Relaxed point defects in Hg2CdTeSe2 (Cmc21)

Each is one defect in a periodic cell, named by the atoms that it adds and removes. Nearby atoms may have rearranged, and its site needn't be the most stable one. Unless it was free, the lattice is the bulk crystal's, which may come from another functional.

One interstitial Se atom (Cd8Hg16Se17Te8, charge +1, atomic moments summing to 0.7 μB), relaxed in HSE06:
49
Lattice="0 7.655 -7.2613 0 7.655 7.2613 13.2524 0 0" pbc="T T T"
Se 3.113 8.046 -5.093
Se 2.141 10.108 -4.904
Se 8.843 5.135 -4.568
Te 13.164 5.106 -4.643
Se 10.985 8.865 -4.581
Te 6.567 8.976 -4.563
Se 4.387 5.005 -4.52
Cd 6.586 6.251 -3.79
Cd 13.048 10.15 -3.665
Hg 8.889 10.187 -3.624
Hg 10.938 6.413 -3.537
Hg 2.125 6.186 -3.44
Hg 4.647 10.665 -3.387
Se 2.275 13.883 -1.065
Se 4.415 2.539 -1.028
Te 13.16 2.533 -1.016
Te 6.645 6.346 -0.984
Se 8.865 10.211 -0.957
Se 8.855 2.567 -0.892
Se 2.24 6.348 -0.862
Se 11.002 6.361 -0.905
Se 4.371 10.207 -0.864
Te 13.166 10.168 -0.903
Te 6.627 14.018 -0.941
Se 10.978 14.011 -0.928
Hg 2.228 1.13 -0.664
Cd 6.644 9.032 -0.183
Cd -0.001 12.898 -0.197
Cd 6.618 1.395 -0.114
Cd 13.241 5.201 -0.104
Hg 10.927 1.155 0.019
Hg 4.416 4.983 -0.041
Hg 2.184 8.87 -0.008
Hg 8.868 12.666 0.04
Hg 8.881 5.054 0.07
Hg 10.887 8.82 0.071
Hg 4.421 12.699 0.127
Se 4.473 5.27 2.622
Te 6.737 8.944 2.623
Se 8.895 5.047 2.72
Te 13.122 5.19 2.684
Se 2.24 8.922 2.664
Se 10.953 8.976 2.71
Cd 13.236 10.075 3.426
Cd 6.741 6.306 3.515
Hg 2.21 6.394 3.501
Hg 4.457 10.138 3.557
Hg 10.866 6.548 3.693
Hg 8.879 10.363 3.728

One interstitial Se atom (Cd8Hg16Se17Te8), relaxed in HSE06:
49
Lattice="0 7.655 -7.2613 0 7.655 7.2613 13.2524 0 0" pbc="T T T"
Te 0.145 5.116 -4.658
Se 8.894 5.146 -4.661
Te 6.583 8.873 -4.671
Se 4.315 5.141 -4.566
Se 2.249 8.976 -4.591
Se 11.072 8.808 -4.531
Cd 6.611 6.192 -3.83
Cd 13.248 10.148 -3.849
Hg 11.122 6.305 -3.658
Hg 4.394 10.26 -3.617
Hg 2.244 6.567 -3.525
Hg 8.815 10.06 -3.526
Se 8.926 2.089 -1.304
Te 0.041 2.504 -0.957
Se 10.945 6.203 -1.029
Te 6.632 6.268 -1.011
Te 0.006 10.086 -1.027
Se 4.403 10.094 -0.965
Se 2.305 13.972 -0.995
Se 4.39 2.48 -0.925
Se 2.234 6.344 -0.893
Se 8.906 10.136 -0.927
Te 6.56 13.875 -0.945
Se 11.108 14.004 -0.807
Hg 8.724 4.56 -0.554
Cd 6.65 1.289 -0.233
Cd 0.113 12.755 -0.211
Cd 13.222 5.2 -0.109
Hg 11.015 8.64 -0.084
Cd 6.663 8.976 -0.138
Hg 8.918 12.685 -0.089
Hg 2.258 1.103 0.02
Hg 4.354 4.962 -0.01
Hg 11.036 1.253 0.126
Hg 2.248 8.847 0.062
Hg 4.303 12.53 0.054
Se 9.634 4.2 1.978
Se 8.809 6.344 2.438
Se 11.238 9.104 2.547
Te 6.551 9.053 2.649
Se 4.341 5.063 2.658
Te 13.029 5.2 2.701
Se 2.349 8.845 2.708
Hg 8.979 10.263 3.239
Cd 6.431 6.339 3.546
Cd 0.216 10.137 3.497
Hg 2.125 6.294 3.571
Hg 4.306 10.377 3.702
Hg 10.937 6.87 3.952

One interstitial Se atom (Cd8Hg16Se17Te8, charge -1, atomic moments summing to 0.7 μB), loosely relaxed in HSE06:
49
Lattice="0 7.655 -7.2613 0 7.655 7.2613 13.2524 0 0" pbc="T T T"
Se 13.218 7.822 -6.17
Te 6.608 8.887 -4.596
Te 13.243 5.044 -4.522
Se 4.345 5.077 -4.537
Se 8.912 5.071 -4.532
Se 2.464 9.04 -4.465
Se 10.76 9.065 -4.441
Cd 13.243 9.89 -3.95
Cd 6.629 6.207 -3.807
Hg 2.251 6.545 -3.676
Hg 10.991 6.569 -3.684
Hg 8.724 10.248 -3.352
Hg 4.487 10.258 -3.376
Te 0.042 2.766 -1.194
Te 0 10.299 -1.073
Se 2.348 13.97 -1.098
Se 10.912 13.974 -1.13
Se 8.942 2.533 -0.957
Te 6.63 6.328 -0.985
Se 2.305 6.474 -0.975
Se 10.978 6.471 -0.978
Te 6.639 14.076 -0.95
Se 4.337 2.524 -0.935
Se 4.477 10.238 -0.77
Se 8.777 10.252 -0.75
Cd 0.017 5.41 -0.261
Cd 13.247 13.025 -0.202
Hg 11.061 1.249 -0.056
Cd 6.644 1.452 -0.146
Hg 2.23 8.988 -0.051
Hg 11.019 8.99 -0.058
Hg 2.207 1.207 -0.031
Hg 4.329 5.023 -0.01
Hg 8.946 5.04 -0.032
Cd 6.63 8.931 0.009
Hg 4.38 12.783 0.065
Hg 8.912 12.803 0.077
Te 0.005 4.987 2.512
Se 8.736 5.001 2.627
Se 2.256 8.772 2.625
Se 11.001 8.754 2.618
Se 4.497 5.019 2.651
Te 6.615 9.007 2.793
Cd 13.246 9.887 3.328
Hg 10.923 6.141 3.521
Hg 2.312 6.186 3.544
Cd 6.631 6.327 3.489
Hg 9.042 10.206 3.614
Hg 4.203 10.234 3.651

One interstitial Se atom (Cd8Hg16Se17Te8, charge -2), relaxed in HSE06:
49
Lattice="0 7.655 -7.2613 0 7.655 7.2613 13.2524 0 0" pbc="T T T"
Te 13.111 5.112 -4.731
Se 8.738 4.914 -4.602
Te 6.624 9.029 -4.599
Se 4.358 5.212 -4.533
Se 2.146 8.945 -4.531
Se 10.863 8.328 -4.294
Cd 12.973 10 -3.992
Cd 6.653 6.338 -3.801
Hg 9.126 10.149 -3.703
Hg 4.313 10.357 -3.744
Hg 2.043 6.393 -3.645
Hg 10.75 5.984 -3.247
Te 0.278 2.467 -1.407
Se 8.792 2.512 -1.086
Te 13.22 10.272 -1.129
Se 11.056 14.173 -1.058
Se 2.168 6.301 -0.975
Te 6.782 6.366 -0.974
Se 4.386 10.196 -1.04
Se 8.837 10.359 -0.979
Se 4.405 2.666 -0.861
Te 6.625 14.02 -0.899
Se 2.405 14.091 -0.847
Se 11.047 6.358 -0.705
Hg 2.186 8.815 -0.26
Cd 0.059 12.998 -0.298
Cd 6.613 1.43 -0.159
Hg 10.918 8.957 -0.161
Cd 6.655 9.076 -0.234
Hg 11.113 1.248 -0.026
Cd 13.24 4.94 0.015
Hg 4.442 5.239 0.006
Hg 9.04 12.874 0.031
Hg 2.224 1.283 0.101
Hg 4.435 12.56 0.102
Hg 8.99 4.847 0.175
Se 11.409 3.407 1.345
Se 2.525 9.109 2.42
Se 11.06 8.916 2.549
Te 6.506 8.9 2.593
Se 4.298 5.193 2.679
Se 8.776 5.092 2.839
Te 0.343 5.326 2.884
Cd 0.177 10.038 3.091
Hg 11.08 6.353 3.365
Hg 8.856 10.017 3.539
Cd 6.534 6.241 3.558
Hg 2.338 6.925 3.815
Hg 4.484 10.462 3.797

One Te vacancy (Cd8Hg16Se16Te7), relaxed in r2SCAN+rVV10:
47
Lattice="0 7.655 -7.2613 0 7.655 7.2613 13.2524 0 0" pbc="T T T"
Te 0.038 4.972 -4.659
Se 4.399 5.104 -4.585
Se 8.9 5.118 -4.581
Se 10.994 8.858 -4.563
Te 6.619 8.983 -4.597
Se 2.352 8.837 -4.511
Cd 0.057 10 -4.322
Cd 6.642 6.264 -3.815
Hg 11.09 6.347 -3.581
Hg 2.237 6.303 -3.502
Hg 8.878 10.247 -3.502
Hg 4.427 10.325 -3.395
Se 8.879 2.596 -0.955
Te 6.606 6.386 -0.992
Se 2.378 13.969 -0.994
Te 6.625 13.998 -0.976
Se 10.979 13.984 -1.02
Te 0.058 2.458 -0.909
Se 4.388 2.614 -0.949
Se 11.096 6.394 -0.92
Se 2.192 6.602 -0.884
Se 9.033 10.089 -0.859
Se 4.127 9.998 -0.827
Hg 0.95 9.223 -0.296
Cd 6.631 1.427 -0.169
Cd 6.575 9.106 -0.205
Cd 0.094 5.19 -0.145
Hg 11.442 8.989 -0.081
Cd 0.049 13.336 -0.093
Hg 10.925 1.173 -0.025
Hg 4.247 5.149 -0.005
Hg 8.892 5.127 0
Hg 4.485 12.434 0.004
Hg 8.852 12.589 0.005
Hg 2.408 1.133 0.055
Se 2.289 8.943 2.412
Te 6.615 8.944 2.636
Se 11.048 8.985 2.646
Se 8.899 5.049 2.684
Te 0.071 5.117 2.731
Se 4.403 5.062 2.684
Cd 6.653 6.236 3.438
Hg 10.982 6.492 3.505
Cd 0.127 9.892 3.539
Hg 2.383 6.602 3.582
Hg 4.29 10.252 3.628
Hg 8.861 10.281 3.623

One Te vacancy (Cd8Hg16Se16Te7, charge +2), loosely relaxed in HSE06:
47
Lattice="0 7.655 -7.2613 0 7.655 7.2613 13.2524 0 0" pbc="T T T"
Te 0.004 5.072 -4.65
Se 2.282 8.886 -4.603
Te 6.629 8.884 -4.615
Se 10.981 8.895 -4.611
Se 4.392 5.071 -4.514
Se 8.89 5.079 -4.507
Cd 0.007 10.073 -4.376
Cd 6.639 6.22 -3.743
Hg 2.256 6.402 -3.658
Hg 4.4 10.263 -3.693
Hg 8.86 10.269 -3.697
Hg 11.027 6.425 -3.644
Te 13.246 2.552 -1.017
Se 2.203 6.353 -0.98
Te 6.61 6.448 -0.959
Se 11.043 6.356 -0.97
Se 4.345 10.294 -0.999
Se 8.9 10.3 -1.001
Se 2.328 14.047 -0.963
Te 6.627 14.019 -1.021
Se 10.931 14.036 -0.963
Se 4.401 2.565 -0.939
Se 8.85 2.574 -0.942
Cd 6.628 1.379 -0.159
Cd 6.624 9.174 -0.241
Hg 10.947 1.233 -0.054
Cd 0.006 13.457 -0.058
Hg 2.291 1.244 -0.043
Hg 4.378 5.05 -0.037
Hg 8.851 5.062 -0.042
Cd 13.251 5.212 -0.048
Hg 10.464 8.605 0.144
Hg 4.437 12.743 0.134
Hg 8.813 12.744 0.147
Hg 2.784 8.593 0.152
Se 4.396 5.082 2.638
Se 8.876 5.085 2.633
Te 6.633 8.922 2.581
Te 13.249 5.146 2.748
Se 2.296 8.901 2.687
Se 10.974 8.918 2.678
Cd 6.637 6.24 3.415
Cd 0.013 10.019 3.399
Hg 2.352 6.407 3.635
Hg 10.904 6.435 3.636
Hg 4.434 10.225 3.681
Hg 8.832 10.235 3.677

One Te vacancy (Cd8Hg16Se16Te7), relaxed in HSE06:
47
Lattice="0 7.655 -7.2613 0 7.655 7.2613 13.2524 0 0" pbc="T T T"
Te 0.034 4.993 -4.647
Se 4.399 5.093 -4.574
Se 8.904 5.108 -4.577
Se 10.999 8.85 -4.586
Te 6.627 8.973 -4.597
Se 2.339 8.839 -4.542
Cd 0.049 10.009 -4.345
Cd 6.644 6.263 -3.804
Hg 11.085 6.346 -3.586
Hg 2.241 6.311 -3.518
Hg 8.897 10.246 -3.543
Hg 4.41 10.323 -3.442
Se 4.378 2.607 -0.951
Se 8.888 2.588 -0.956
Te 6.613 6.362 -0.984
Se 2.358 14.001 -0.995
Te 6.633 14.005 -0.97
Se 10.992 14.01 -1.021
Te 0.053 2.466 -0.906
Se 11.099 6.383 -0.932
Se 2.178 6.547 -0.907
Se 4.167 10.051 -0.86
Se 9.03 10.127 -0.89
Hg 0.96 9.178 -0.269
Cd 6.629 1.431 -0.164
Cd 6.589 9.064 -0.171
Cd 0.08 5.171 -0.128
Hg 11.403 8.957 -0.064
Cd 0.044 13.354 -0.071
Hg 10.937 1.184 -0.032
Hg 4.248 5.143 -0.012
Hg 8.911 5.121 -0.01
Hg 4.466 12.484 0.011
Hg 8.875 12.626 0.008
Hg 2.395 1.147 0.051
Se 2.268 8.938 2.48
Te 0.065 5.102 2.721
Se 4.399 5.078 2.679
Se 8.905 5.063 2.676
Te 6.622 8.946 2.663
Se 11.059 8.972 2.656
Cd 6.654 6.241 3.447
Hg 10.993 6.479 3.505
Hg 2.366 6.58 3.584
Cd 0.11 9.921 3.557
Hg 4.287 10.245 3.632
Hg 8.882 10.271 3.624

One Te vacancy (Cd8Hg16Se16Te7, charge +1, atomic moments summing to 0.6 μB), relaxed in HSE06:
47
Lattice="0 7.655 -7.2613 0 7.655 7.2613 13.2524 0 0" pbc="T T T"
Te 0.003 5.067 -4.662
Se 2.284 8.888 -4.605
Te 6.636 8.891 -4.616
Se 10.981 8.893 -4.596
Se 4.394 5.068 -4.515
Se 8.877 5.08 -4.511
Cd 0.009 10.065 -4.372
Cd 6.632 6.228 -3.747
Hg 2.26 6.402 -3.664
Hg 4.405 10.267 -3.695
Hg 8.87 10.273 -3.693
Hg 11.022 6.413 -3.646
Te 13.248 2.552 -1.027
Se 2.197 6.349 -0.986
Te 6.62 6.438 -0.956
Se 11.052 6.352 -0.967
Se 4.347 10.297 -1.003
Se 8.893 10.299 -0.999
Se 2.325 14.035 -0.956
Te 6.632 14.014 -1.02
Se 10.927 14.037 -0.973
Se 4.41 2.565 -0.94
Se 8.845 2.571 -0.943
Cd 6.629 1.372 -0.157
Cd 6.619 9.165 -0.232
Hg 2.299 1.242 -0.052
Cd 13.248 13.464 -0.057
Hg 10.951 1.237 -0.043
Hg 4.375 5.051 -0.036
Hg 8.867 5.055 -0.036
Cd 0.003 5.212 -0.039
Hg 2.775 8.596 0.146
Hg 10.462 8.603 0.146
Hg 4.438 12.733 0.13
Hg 8.827 12.739 0.139
Se 4.395 5.086 2.638
Se 8.859 5.089 2.637
Te 6.634 8.929 2.589
Se 2.277 8.912 2.682
Se 10.977 8.92 2.68
Te 0.007 5.147 2.771
Cd 6.626 6.248 3.425
Cd 0.005 10.027 3.391
Hg 2.362 6.429 3.641
Hg 10.907 6.429 3.622
Hg 4.417 10.224 3.673
Hg 8.843 10.242 3.673

One Cd vacancy (Cd7Hg16Se16Te8), relaxed in r2SCAN+rVV10:
47
Lattice="0 7.655 -7.2613 0 7.655 7.2613 13.2524 0 0" pbc="T T T"
Se 4.366 5.04 -4.68
Te 13.169 5.165 -4.69
Te 6.417 8.96 -4.611
Se 1.695 9.802 -4.593
Se 8.91 5.169 -4.524
Se 11.157 9.08 -4.423
Cd 6.581 6.228 -3.817
Hg 4.184 10.411 -3.688
Hg 8.834 9.995 -3.62
Hg 10.977 6.641 -3.504
Hg 2.238 5.822 -3.363
Te 13.172 10.213 -1.337
Te 12.957 2.47 -1.08
Se 4.33 2.607 -0.982
Te 6.649 6.414 -1.002
Se 4.304 10.25 -0.985
Se 2.187 14.288 -0.962
Se 8.828 2.598 -0.914
Se 2.239 6.471 -0.864
Se 8.818 10.2 -0.935
Te 6.633 14.037 -0.933
Se 11.026 14.027 -0.868
Se 11.151 6.402 -0.829
Cd 0.118 12.79 -0.277
Cd 6.574 1.451 -0.18
Cd 6.549 9.117 -0.165
Hg 4.212 12.784 -0.178
Cd 0.111 5.074 -0.109
Hg 2.079 1.58 0.035
Hg 4.385 5.096 0.009
Hg 8.961 5.152 -0.029
Hg 11.083 9.001 -0.036
Hg 2.031 9.165 0.012
Hg 8.887 12.655 0.062
Hg 10.742 1.132 0.298
Se 2.181 8.818 2.649
Te 0.341 4.375 2.691
Se 8.919 4.96 2.672
Se 4.516 5.243 2.673
Se 11.008 8.911 2.652
Te 6.661 8.97 2.66
Cd 0.008 10.108 3.4
Cd 6.779 6.273 3.508
Hg 2.203 6.287 3.592
Hg 4.314 10.175 3.594
Hg 8.913 10.335 3.668
Hg 10.492 6.652 3.865

One Cd vacancy (Cd7Hg16Se16Te8, charge +2), relaxed in r2SCAN+rVV10:
47
Lattice="0 7.655 -7.2613 0 7.655 7.2613 13.2524 0 0" pbc="T T T"
Te 13.097 5.16 -4.768
Se 4.375 5.176 -4.563
Te 6.219 8.998 -4.594
Se 8.878 5.057 -4.477
Se 11.138 9.095 -4.39
Cd 6.653 6.324 -3.794
Hg 8.719 9.842 -3.828
Se 1.183 10.494 -3.675
Hg 10.865 6.633 -3.615
Hg 2.102 5.809 -3.392
Hg 4.354 10.85 -3.254
Te 13.171 10.166 -1.44
Se 8.89 10.279 -1.067
Se 2.382 13.964 -1.119
Te 13.05 2.438 -0.967
Se 4.449 2.582 -1.029
Te 6.742 6.346 -0.985
Te 6.754 14.01 -0.987
Se 8.918 2.485 -0.91
Se 11.156 6.225 -0.936
Se 2.217 6.489 -0.885
Se 11.079 13.992 -0.889
Hg 2.235 1.232 -0.769
Se 4.413 10.202 -0.783
Cd 0.164 12.829 -0.332
Hg 4.387 5.103 -0.197
Cd 6.735 9.039 -0.199
Cd 6.654 1.388 -0.126
Cd 0.164 5.049 -0.059
Hg 8.979 4.974 0.033
Hg 10.452 8.531 -0.009
Hg 2.064 9.151 -0.008
Hg 4.507 12.778 0.046
Hg 8.968 12.685 0.157
Hg 10.805 1.025 0.342
Se 4.385 5.269 2.522
Se 11.047 8.793 2.593
Te 6.697 8.916 2.615
Se 2.207 9.117 2.627
Se 8.825 4.896 2.689
Te 0.01 5.003 2.828
Cd 6.683 6.226 3.443
Hg 2.244 6.617 3.409
Cd 13.152 10.164 3.463
Hg 4.509 10.316 3.538
Hg 8.957 10.177 3.69
Hg 10.526 6.492 3.822

One Cd vacancy (Cd7Hg16Se16Te8, charge +4), loosely relaxed in r2SCAN+rVV10:
47
Lattice="0 7.655 -7.2613 0 7.655 7.2613 13.2524 0 0" pbc="T T T"
Te 13.245 5.072 -4.686
Te 6.669 8.793 -4.653
Se 2.098 8.966 -4.668
Se 11.199 9.025 -4.636
Se 4.367 5.067 -4.46
Se 8.936 5.094 -4.438
Cd 6.644 6.139 -3.676
Hg 2.211 6.335 -3.594
Hg 11.07 6.448 -3.609
Te 0.058 10.002 -3.573
Hg 4.525 10.218 -3.644
Hg 8.75 10.288 -3.602
Te 0.031 2.588 -1.14
Te 6.641 14.027 -1.105
Se 4.361 10.367 -0.995
Se 8.947 10.363 -0.963
Se 2.371 13.968 -0.953
Se 4.429 2.599 -0.91
Se 8.866 2.6 -0.902
Se 2.167 6.432 -0.942
Se 11.117 6.391 -0.948
Te 6.616 6.483 -0.913
Se 10.911 13.991 -0.867
Hg 2.281 1.216 -0.356
Hg 11.031 1.257 -0.302
Cd 6.648 1.376 -0.202
Cd 6.648 9.23 -0.242
Hg 4.348 5.107 -0.075
Hg 8.89 5.121 -0.108
Cd 0.033 5.16 -0.074
Cd 0.035 13.497 -0.069
Hg 10.446 8.614 0.174
Hg 2.864 8.666 0.196
Hg 4.555 12.8 0.217
Hg 8.695 12.787 0.244
Se 4.389 4.994 2.599
Se 8.863 5.03 2.585
Te 6.661 8.95 2.582
Se 2.288 8.804 2.72
Se 11.013 8.846 2.702
Te 13.185 4.982 2.813
Cd 6.615 6.222 3.318
Cd 0.038 10.007 3.293
Hg 2.412 6.32 3.659
Hg 4.438 10.18 3.698
Hg 8.869 10.22 3.706
Hg 10.646 6.475 3.8

One Cd vacancy (Cd7Hg16Se16Te8, charge +3, atomic moments summing to 0.6 μB), loosely relaxed in r2SCAN+rVV10:
47
Lattice="0 7.655 -7.2613 0 7.655 7.2613 13.2524 0 0" pbc="T T T"
Te 0 5.085 -4.661
Se 2.345 8.866 -4.662
Se 10.956 8.941 -4.651
Te 6.666 8.826 -4.646
Se 4.385 5.047 -4.481
Se 8.91 5.069 -4.467
Te 0.036 10.021 -3.845
Cd 6.642 6.164 -3.708
Hg 2.25 6.355 -3.604
Hg 11.032 6.436 -3.626
Hg 4.495 10.219 -3.641
Hg 8.779 10.28 -3.599
Te 0.036 2.554 -1.054
Te 6.64 14.037 -1.063
Se 2.189 6.393 -0.951
Se 11.073 6.372 -0.966
Se 8.922 10.345 -0.951
Se 4.384 10.352 -0.983
Se 2.356 14.002 -0.958
Se 4.425 2.589 -0.937
Se 8.866 2.592 -0.931
Te 6.612 6.455 -0.931
Se 10.927 14.012 -0.903
Hg 2.309 1.229 -0.154
Hg 11.005 1.259 -0.154
Cd 6.646 1.402 -0.19
Cd 6.647 9.19 -0.229
Hg 8.873 5.088 -0.071
Cd 0.011 5.185 -0.09
Cd 0.031 13.475 -0.06
Hg 4.358 5.074 -0.045
Hg 2.849 8.641 0.16
Hg 10.461 8.605 0.165
Hg 4.508 12.795 0.186
Hg 8.752 12.789 0.203
Se 4.401 5.019 2.63
Se 8.857 5.047 2.616
Te 6.654 8.927 2.589
Se 2.277 8.855 2.694
Se 11.017 8.889 2.696
Te 13.201 5.147 2.75
Cd 6.622 6.222 3.375
Cd 0.033 10.033 3.38
Hg 2.415 6.376 3.659
Hg 10.736 6.471 3.743
Hg 4.426 10.178 3.679
Hg 8.86 10.209 3.689

One Cd vacancy (Cd7Hg16Se16Te8, charge +4), loosely relaxed in HSE06:
47
Lattice="0 7.655 -7.2613 0 7.655 7.2613 13.2524 0 0" pbc="T T T"
Te -0.001 5.076 -4.67
Se 2.089 8.958 -4.665
Te 6.662 8.81 -4.643
Se 11.21 9.004 -4.631
Se 4.372 5.074 -4.473
Se 8.927 5.1 -4.452
Cd 6.641 6.159 -3.662
Hg 2.218 6.32 -3.579
Hg 11.069 6.421 -3.596
Te 0.051 9.989 -3.583
Hg 4.521 10.234 -3.636
Hg 8.747 10.299 -3.59
Te 0.027 2.597 -1.129
Te 6.64 14.028 -1.086
Se 4.374 10.348 -0.984
Se 8.93 10.346 -0.951
Se 2.354 13.992 -0.952
Se 4.434 2.598 -0.931
Se 8.863 2.602 -0.924
Se 2.185 6.425 -0.934
Se 11.097 6.395 -0.941
Te 6.62 6.472 -0.905
Se 10.922 14.016 -0.881
Hg 2.29 1.232 -0.375
Hg 11.02 1.267 -0.318
Cd 6.649 1.373 -0.194
Cd 6.645 9.213 -0.222
Hg 4.346 5.103 -0.083
Hg 8.897 5.115 -0.112
Cd 0.029 5.172 -0.076
Cd 0.03 13.468 -0.058
Hg 10.466 8.63 0.17
Hg 2.846 8.674 0.188
Hg 4.538 12.8 0.203
Hg 8.715 12.789 0.231
Se 4.395 5.003 2.598
Se 8.863 5.034 2.592
Te 6.657 8.945 2.595
Se 2.293 8.802 2.713
Se 11 8.841 2.703
Te 13.206 4.96 2.78
Cd 6.617 6.229 3.321
Cd 0.031 10.014 3.301
Hg 2.431 6.322 3.664
Hg 4.433 10.181 3.687
Hg 8.869 10.22 3.693
Hg 10.652 6.463 3.79

One Cd vacancy (Cd7Hg16Se16Te8, charge +3, atomic moments summing to 0.6 μB), loosely relaxed in HSE06:
47
Lattice="0 7.655 -7.2613 0 7.655 7.2613 13.2524 0 0" pbc="T T T"
Te 0.002 5.087 -4.648
Te 6.662 8.834 -4.634
Se 2.326 8.87 -4.645
Se 10.975 8.935 -4.631
Se 4.385 5.052 -4.49
Se 8.905 5.074 -4.477
Te 0.031 10.01 -3.908
Cd 6.639 6.175 -3.694
Hg 2.255 6.348 -3.602
Hg 11.028 6.42 -3.62
Hg 4.492 10.229 -3.641
Hg 8.781 10.285 -3.6
Te 6.638 14.036 -1.053
Te 0.032 2.559 -1.044
Se 11.071 6.378 -0.959
Se 4.383 10.337 -0.98
Se 8.921 10.334 -0.952
Se 2.343 14.022 -0.955
Se 4.422 2.584 -0.947
Se 8.87 2.59 -0.942
Se 2.194 6.393 -0.948
Te 6.618 6.457 -0.924
Se 10.935 14.033 -0.907
Cd 6.647 1.398 -0.182
Cd 6.646 9.187 -0.217
Hg 2.31 1.242 -0.146
Hg 11 1.27 -0.145
Hg 4.36 5.073 -0.056
Hg 8.877 5.086 -0.079
Cd 0.011 5.185 -0.071
Cd 0.026 13.437 -0.06
Hg 2.821 8.652 0.147
Hg 10.487 8.622 0.153
Hg 4.493 12.795 0.176
Hg 8.767 12.79 0.192
Se 4.399 5.026 2.623
Se 8.862 5.052 2.614
Te 6.649 8.926 2.598
Se 2.277 8.845 2.685
Se 11.013 8.875 2.691
Te 13.211 5.127 2.762
Cd 6.624 6.227 3.374
Cd 0.03 10.035 3.387
Hg 2.422 6.375 3.663
Hg 10.743 6.462 3.74
Hg 4.419 10.177 3.67
Hg 8.865 10.207 3.677

One Cd vacancy (Cd7Hg16Se16Te8, charge +2), loosely relaxed in HSE06:
47
Lattice="0 7.655 -7.2613 0 7.655 7.2613 13.2524 0 0" pbc="T T T"
Te 13.106 5.143 -4.762
Se 4.37 5.161 -4.562
Te 6.253 8.987 -4.596
Se 8.878 5.06 -4.488
Se 11.089 9.053 -4.416
Cd 6.644 6.315 -3.779
Hg 8.718 9.88 -3.822
Se 1.169 10.493 -3.683
Hg 10.875 6.604 -3.615
Hg 2.103 5.83 -3.41
Hg 4.386 10.832 -3.271
Te 13.216 10.207 -1.44
Se 2.374 13.981 -1.115
Te 13.078 2.452 -0.968
Se 4.439 2.58 -1.039
Te 6.734 6.346 -0.977
Se 8.881 10.251 -1.043
Te 6.747 14.006 -0.984
Se 8.913 2.482 -0.91
Se 11.133 6.239 -0.932
Se 2.23 6.466 -0.9
Se 11.06 13.992 -0.888
Hg 2.236 1.231 -0.755
Se 4.406 10.232 -0.798
Cd 0.156 12.851 -0.325
Hg 4.395 5.093 -0.195
Cd 6.708 9.036 -0.185
Cd 6.641 1.38 -0.129
Cd 0.156 5.065 -0.068
Hg 8.974 4.967 0.028
Hg 10.467 8.541 0.012
Hg 2.084 9.13 -0.014
Hg 8.96 12.668 0.149
Hg 4.498 12.797 0.052
Hg 10.822 1.038 0.308
Se 4.383 5.257 2.53
Se 11.032 8.792 2.618
Te 6.697 8.926 2.625
Se 2.203 9.096 2.617
Se 8.819 4.93 2.683
Te 0.052 5.004 2.821
Cd 6.667 6.243 3.449
Hg 2.259 6.611 3.415
Cd 13.155 10.156 3.475
Hg 4.504 10.304 3.531
Hg 8.959 10.189 3.693
Hg 10.532 6.486 3.827

One Cd vacancy (Cd7Hg16Se16Te8), relaxed in HSE06:
47
Lattice="0 7.655 -7.2613 0 7.655 7.2613 13.2524 0 0" pbc="T T T"
Se 4.371 5.036 -4.666
Te 13.174 5.16 -4.677
Te 6.427 8.963 -4.598
Se 1.735 9.824 -4.622
Se 8.906 5.16 -4.531
Se 11.11 9.053 -4.441
Cd 6.584 6.236 -3.808
Hg 4.199 10.412 -3.68
Hg 8.831 10.019 -3.618
Hg 10.978 6.621 -3.51
Hg 2.244 5.826 -3.373
Te 13.176 10.216 -1.321
Te 12.967 2.483 -1.074
Se 4.33 2.613 -0.982
Te 6.649 6.409 -0.993
Se 4.303 10.257 -0.981
Se 2.188 14.258 -0.966
Se 8.824 2.596 -0.912
Se 2.244 6.453 -0.876
Se 8.817 10.202 -0.932
Te 6.632 14.039 -0.93
Se 11.003 14.037 -0.873
Se 11.13 6.403 -0.842
Cd 0.094 12.791 -0.266
Cd 6.568 1.446 -0.164
Cd 6.549 9.111 -0.153
Hg 4.227 12.786 -0.167
Cd 0.1 5.083 -0.117
Hg 2.082 1.563 0.003
Hg 4.387 5.102 0.004
Hg 8.956 5.144 -0.026
Hg 11.072 8.997 -0.03
Hg 2.043 9.146 0.01
Hg 8.882 12.654 0.056
Hg 10.754 1.145 0.275
Te 0.394 4.364 2.673
Se 8.907 4.985 2.675
Se 4.51 5.229 2.663
Se 2.182 8.83 2.651
Se 10.997 8.918 2.662
Te 6.657 8.968 2.668
Cd 0.002 10.115 3.41
Cd 6.759 6.275 3.516
Hg 2.225 6.297 3.588
Hg 4.32 10.17 3.592
Hg 8.908 10.338 3.673
Hg 10.489 6.656 3.864

One Cd vacancy (Cd7Hg16Se16Te8, charge -1, atomic moments summing to 0.7 μB), relaxed in HSE06:
47
Lattice="0 7.655 -7.2613 0 7.655 7.2613 13.2524 0 0" pbc="T T T"
Te 0.001 5.124 -4.614
Se 4.349 5.101 -4.597
Se 8.917 5.104 -4.605
Te 6.627 8.968 -4.606
Se 2.018 9.036 -4.497
Se 11.24 9.042 -4.494
Cd 6.635 6.237 -3.846
Hg 2.264 6.556 -3.655
Hg 9.016 10.146 -3.691
Hg 4.234 10.153 -3.696
Hg 10.997 6.562 -3.639
Te 13.246 10.21 -1.362
Te 13.247 2.495 -0.957
Te 6.623 6.35 -1.004
Se 4.366 10.2 -0.971
Se 8.877 10.2 -0.969
Se 2.21 14.064 -0.981
Se 11.043 14.07 -0.984
Se 4.345 2.566 -0.935
Se 8.909 2.569 -0.946
Se 2.206 6.421 -0.943
Se 11.045 6.417 -0.934
Te 6.622 14.028 -0.949
Cd 6.629 1.45 -0.178
Cd 6.62 9.066 -0.177
Cd 13.249 12.763 -0.184
Cd 0.002 5.189 -0.083
Hg 4.296 12.694 -0.05
Hg 8.949 12.7 -0.064
Hg 4.316 5.088 0.022
Hg 8.921 5.086 0.022
Hg 2.093 8.999 -0.044
Hg 11.145 9 -0.043
Hg 2.258 1.183 0.173
Hg 10.976 1.183 0.179
Se 2.221 8.899 2.645
Se 11.042 8.902 2.648
Te 0.008 4.837 2.741
Se 4.386 5.077 2.695
Se 8.877 5.072 2.694
Te 6.628 8.956 2.661
Cd 6.636 6.235 3.489
Hg 11.1 6.376 3.547
Cd 0.009 10.083 3.509
Hg 2.165 6.378 3.553
Hg 8.927 10.267 3.638
Hg 4.333 10.262 3.655
